Relaxed structures: P42/mnm MgH2(110) on Fd-3m Si(100)

4 cells of MgH2(110) on 5 of Si(100), with [1-1-2] along [01-3]; the film is strained by +1.6% and −3.9% in the plane and −0.5% along its normal. The learned potential PET-MAD placed the film on the substrate, for up to three pairs of terminations. DFT then relaxed up to 6 Å on each side of the interface, with the rest of the substrate held and the rest of the film rigid, and the same atoms of each slab alone.

The interface (106 H, 48 Mg and 85 Si atoms), relaxed in r2SCAN+rVV10:
239
Lattice="3.8403 7.6806 0 -7.6806 3.8403 0 0 0 56" pbc="T T F"
H -1.918 1.659 6.7
H -5.758 5.5 6.7
H -1.918 5.5 6.7
H 1.923 5.5 6.7
H -1.918 9.34 6.7
H -5.766 3.691 7.85
H -1.926 3.691 7.85
H -5.766 7.531 7.85
H -1.926 7.531 7.85
H 1.915 7.531 7.85
Si -1.92 2.223 8.074
Si -5.761 6.063 8.074
Si -1.92 6.063 8.074
Si 1.92 6.063 8.074
Si -1.92 9.904 8.074
Si -0.001 1.895 9.365
Si -3.842 5.736 9.365
Si -0.001 5.736 9.365
Si -3.842 9.576 9.365
Si -0.001 9.576 9.365
Si -3.84 3.818 10.722
Si 0 3.818 10.722
Si -3.84 7.658 10.722
Si 0 7.658 10.722
Si -3.84 11.498 10.722
Si -5.761 3.842 12.078
Si -1.921 3.842 12.078
Si 1.92 3.842 12.078
Si -1.921 7.683 12.078
Si 1.92 7.683 12.078
Si -1.92 1.92 13.432
Si -5.76 5.76 13.432
Si -1.92 5.76 13.432
Si 1.92 5.76 13.432
Si -1.92 9.601 13.432
Si -3.84 1.92 14.79
Si 0 1.92 14.79
Si -3.84 5.76 14.79
Si 0 5.76 14.79
Si -3.84 9.601 14.79
Si 0 0 16.148
Si -3.84 3.84 16.148
Si 0 3.84 16.148
Si -3.84 7.681 16.148
Si 0 7.681 16.148
Si -5.76 3.84 17.505
Si -1.92 3.84 17.505
Si 1.92 3.84 17.505
Si -1.92 7.681 17.505
Si 1.92 7.681 17.505
Si -1.92 1.92 18.863
Si -5.76 5.76 18.863
Si -1.92 5.76 18.863
Si 1.92 5.76 18.863
Si -1.92 9.601 18.863
Si -3.84 1.92 20.221
Si 0 1.92 20.221
Si -3.84 5.76 20.221
Si 0 5.76 20.221
Si -3.84 9.601 20.221
Si 0 0 21.579
Si -3.84 3.84 21.579
Si 0 3.84 21.579
Si -3.84 7.681 21.579
Si 0 7.681 21.579
Si -5.76 3.84 22.936
Si -1.92 3.84 22.936
Si 1.92 3.84 22.936
Si -1.92 7.681 22.936
Si 1.92 7.681 22.936
Si -1.92 1.92 24.294
Si -5.76 5.76 24.294
Si -1.92 5.76 24.294
Si 1.92 5.76 24.294
Si -1.92 9.601 24.294
Si -0.006 1.994 25.64
Si -3.837 5.699 25.644
Si -3.828 9.661 25.623
Si -0.012 5.759 25.705
Si -0.005 9.552 25.655
Si -3.796 7.689 26.863
Si 0.043 0.097 26.966
Si -3.839 3.753 27.031
Si -0.036 3.849 27.112
Si -0.032 7.675 27.087
Si -5.654 7.659 28.284
Si 1.972 7.718 28.326
Si -5.771 3.839 28.404
Si -2.026 7.705 28.388
Si -1.986 3.789 28.496
Si 2.697 5.758 29.391
Si -4.875 5.789 29.479
Si -2.471 5.796 29.72
Si -2.599 9.646 29.666
Si -1.689 1.807 29.835
H 0.729 9.187 30.441
H 2.019 5.647 30.828
H -5.401 6.086 30.923
H -4.005 3.724 31.22
H 0.392 3.619 31.905
Mg -0.257 1.696 32.134
H -0.392 6.434 32.119
Mg -1.296 4.647 32.168
Mg -2.111 7.378 32.18
H 3.072 7.44 32.236
H -3.734 8.353 32.225
Mg -2.912 10.268 32.231
Mg -3.547 2.292 32.283
H -6.329 4.468 32.275
Mg -5.513 7.877 32.261
Mg -4.507 4.963 32.461
Mg 1.345 6.961 32.47
H -1.344 9.094 32.493
H -1.81 2.911 32.571
H -2.782 5.66 32.833
H 0.894 8.482 33.42
H 1.732 5.438 33.464
H -5.152 6.468 33.455
H -4.168 3.528 33.641
H -0.166 1.708 34.11
H -0.955 4.632 34.16
H -2.043 7.474 34.188
H -3.051 10.303 34.159
Mg -1.616 6.013 35.349
H 2.384 7.326 35.319
H -2.411 2.547 35.407
Mg -0.654 3.143 35.358
H 1.119 3.708 35.441
Mg -7.371 4.095 35.369
H -5.622 4.698 35.428
H -3.39 5.425 35.403
Mg 1.733 5.508 35.441
Mg -4.979 6.493 35.434
H 0.172 6.617 35.367
H -4.341 8.299 35.368
Mg 0.793 8.425 35.421
Mg -2.555 8.878 35.388
Mg -4.027 3.602 35.468
H -0.792 9.459 35.464
H -0.172 1.692 36.641
H -1.132 4.572 36.641
H -2.092 7.452 36.641
H -3.052 10.332 36.641
H -4.017 3.611 37.333
H 1.743 5.531 37.333
H -4.977 6.491 37.333
H 0.783 8.411 37.333
Mg -0.176 1.692 38.558
Mg -3.535 2.174 38.559
H -1.773 2.763 38.56
H 0.463 3.5 38.555
H -6.258 4.46 38.555
Mg -1.137 4.572 38.558
Mg -4.496 5.054 38.559
H -2.733 5.644 38.56
H -0.497 6.381 38.555
Mg 1.265 6.974 38.559
Mg -2.097 7.452 38.558
H 3.028 7.564 38.56
Mg -5.456 7.934 38.559
H -3.693 8.524 38.56
H -1.457 9.261 38.555
Mg -3.057 10.332 38.558
H -4.012 3.612 39.784
H 1.748 5.532 39.784
H -4.972 6.492 39.784
H 0.788 8.412 39.784
H -0.177 1.691 40.475
H -1.137 4.571 40.475
H -2.097 7.451 40.475
H -3.057 10.331 40.475
H -2.417 2.54 41.698
Mg -0.655 3.134 41.702
Mg -4.017 3.612 41.701
H 1.108 3.724 41.703
Mg -7.376 4.094 41.702
H -5.613 4.684 41.703
H -3.378 5.42 41.698
Mg 1.744 5.532 41.701
Mg -1.615 6.014 41.702
Mg -4.977 6.492 41.701
H 0.147 6.604 41.703
H 2.383 7.341 41.698
H -4.338 8.301 41.698
Mg 0.784 8.412 41.701
Mg -2.576 8.894 41.702
H -0.813 9.484 41.703
H -0.172 1.692 42.927
H -1.132 4.572 42.927
H -2.092 7.452 42.927
H -3.052 10.332 42.927
H -4.017 3.611 43.618
H 1.743 5.531 43.618
H -4.977 6.491 43.618
H 0.783 8.411 43.618
Mg -3.54 2.171 44.781
H -1.783 2.753 44.808
H 0.464 3.503 44.826
H -6.257 4.463 44.826
Mg -4.5 5.051 44.781
H -2.743 5.634 44.808
H -0.496 6.383 44.826
Mg 1.26 6.971 44.781
H 3.017 7.554 44.808
Mg -5.46 7.931 44.781
H -3.703 8.514 44.808
H -1.457 9.264 44.826
Mg -0.182 1.688 44.9
Mg -1.142 4.569 44.9
Mg -2.102 7.449 44.9
Mg -3.062 10.329 44.9
H -4.01 3.612 46.009
H 1.75 5.532 46.009
H -4.971 6.492 46.009
H 0.79 8.412 46.009
H -0.186 1.682 46.81
H -1.146 4.563 46.81
H -2.106 7.443 46.81
H -3.066 10.323 46.81
Mg -4.023 3.609 47.842
Mg 1.737 5.53 47.842
Mg -4.984 6.49 47.842
Mg 0.777 8.41 47.842
H -2.463 2.53 48.096
H 1.132 3.727 48.057
H -5.588 4.687 48.057
H -3.423 5.41 48.096
H 0.172 6.607 48.057
H 2.337 7.331 48.096
H -4.383 8.291 48.096
H -0.788 9.488 48.057
Mg -0.663 3.127 48.24
Mg -7.383 4.087 48.24
Mg -1.623 6.008 48.24
Mg -2.583 8.888 48.24
H -0.162 1.694 49.331
H -1.122 4.574 49.331
H -2.082 7.454 49.331
H -3.042 10.335 49.331

The strained slab of P42/mnm MgH2(110) alone (96 H and 48 Mg atoms), relaxed in r2SCAN+rVV10:
144
Lattice="3.8403 7.6806 0 -7.6806 3.8403 0 0 0 32" pbc="T T F"
H -4.236 3.555 6.814
H 1.523 5.471 6.814
H -5.81 6.228 6.998
H -0.023 8.157 6.984
H -1.708 2.704 7.701
H -2.732 5.748 7.706
H 3.036 7.669 7.7
H -3.636 8.459 7.706
Mg -3.624 2.179 7.939
Mg -4.574 5.013 7.948
Mg 1.189 6.939 7.938
Mg -5.551 7.942 7.947
Mg 0.068 1.787 8.153
Mg -1.863 7.544 8.158
Mg -1.315 4.527 8.313
Mg -3.236 10.285 8.314
H 0.353 3.654 8.444
H -6.265 4.304 8.442
H -0.507 6.232 8.429
H -1.566 9.408 8.426
H -3.745 3.714 9.272
H 2.015 5.639 9.271
H -4.92 6.525 9.262
H 0.842 8.446 9.26
H -0.271 1.675 10.026
H -2.193 7.435 10.029
H -1.336 4.522 10.14
H -3.254 10.279 10.14
Mg -3.988 3.636 11.217
H 1.085 3.745 11.204
H -5.624 4.673 11.204
Mg 1.772 5.557 11.217
Mg -4.986 6.504 11.214
H 0.136 6.593 11.203
Mg 0.775 8.424 11.211
H -0.835 9.505 11.203
H -2.428 2.535 11.319
Mg -0.67 3.134 11.3
Mg -7.395 4.108 11.3
H -3.401 5.453 11.319
Mg -1.635 6.028 11.302
H 2.36 7.373 11.318
H -4.349 8.295 11.318
Mg -2.591 8.895 11.302
H -0.185 1.704 12.484
H -1.145 4.584 12.484
H -2.105 7.464 12.484
H -3.065 10.345 12.484
H -4.03 3.623 13.176
H 1.731 5.543 13.176
H -4.99 6.503 13.176
H 0.771 8.423 13.176
Mg -0.189 1.704 14.401
Mg -3.548 2.186 14.403
H -1.785 2.775 14.403
H 0.45 3.512 14.399
H -6.27 4.472 14.399
Mg -1.149 4.584 14.401
Mg -4.508 5.066 14.403
H -2.745 5.656 14.403
H -0.51 6.393 14.399
Mg 1.252 6.986 14.403
Mg -2.109 7.464 14.401
H 3.015 7.576 14.403
Mg -5.468 7.946 14.403
H -3.705 8.536 14.403
H -1.47 9.273 14.399
Mg -3.069 10.344 14.401
H -4.025 3.624 15.627
H 1.736 5.544 15.627
H -4.985 6.504 15.627
H 0.775 8.424 15.627
H -0.189 1.703 16.319
H -1.149 4.583 16.319
H -2.11 7.463 16.319
H -3.07 10.343 16.319
H -2.43 2.552 17.541
Mg -0.668 3.146 17.546
Mg -4.029 3.624 17.544
H 1.095 3.736 17.547
Mg -7.388 4.106 17.546
H -5.626 4.696 17.547
H -3.39 5.432 17.541
Mg 1.731 5.544 17.544
Mg -1.628 6.026 17.546
Mg -4.989 6.504 17.544
H 0.135 6.616 17.547
H 2.37 7.353 17.541
H -4.35 8.313 17.541
Mg 0.771 8.424 17.544
Mg -2.588 8.906 17.546
H -0.825 9.496 17.547
H -0.185 1.704 18.77
H -1.145 4.584 18.77
H -2.105 7.464 18.77
H -3.065 10.345 18.77
H -4.03 3.623 19.462
H 1.731 5.543 19.462
H -4.99 6.503 19.462
H 0.771 8.423 19.462
Mg -3.553 2.183 20.624
Mg -4.513 5.063 20.624
Mg 1.248 6.983 20.624
Mg -5.473 7.943 20.624
Mg -0.194 1.7 20.743
H -1.796 2.765 20.651
H 0.451 3.515 20.67
H -6.269 4.475 20.67
Mg -1.154 4.58 20.743
H -2.756 5.646 20.651
H -0.509 6.396 20.67
Mg -2.114 7.461 20.743
H 3.005 7.566 20.651
H -3.716 8.526 20.651
H -1.469 9.276 20.67
Mg -3.075 10.341 20.743
H -4.023 3.624 21.852
H 1.737 5.544 21.852
H -4.983 6.504 21.852
H 0.777 8.425 21.852
H -0.199 1.694 22.654
H -1.159 4.575 22.654
H -2.119 7.455 22.654
H -3.079 10.335 22.654
Mg -4.036 3.621 23.685
Mg 1.724 5.542 23.685
Mg -4.996 6.502 23.685
Mg 0.764 8.422 23.685
H -2.476 2.542 23.939
H 1.119 3.739 23.901
H -5.601 4.699 23.901
H -3.436 5.423 23.939
H 0.159 6.62 23.901
H 2.325 7.343 23.939
H -4.396 8.303 23.939
H -0.801 9.5 23.901
Mg -0.675 3.139 24.083
Mg -7.396 4.099 24.083
Mg -1.635 6.02 24.083
Mg -2.595 8.9 24.083
H -0.174 1.706 25.174
H -1.134 4.586 25.174
H -2.095 7.466 25.174
H -3.055 10.347 25.174
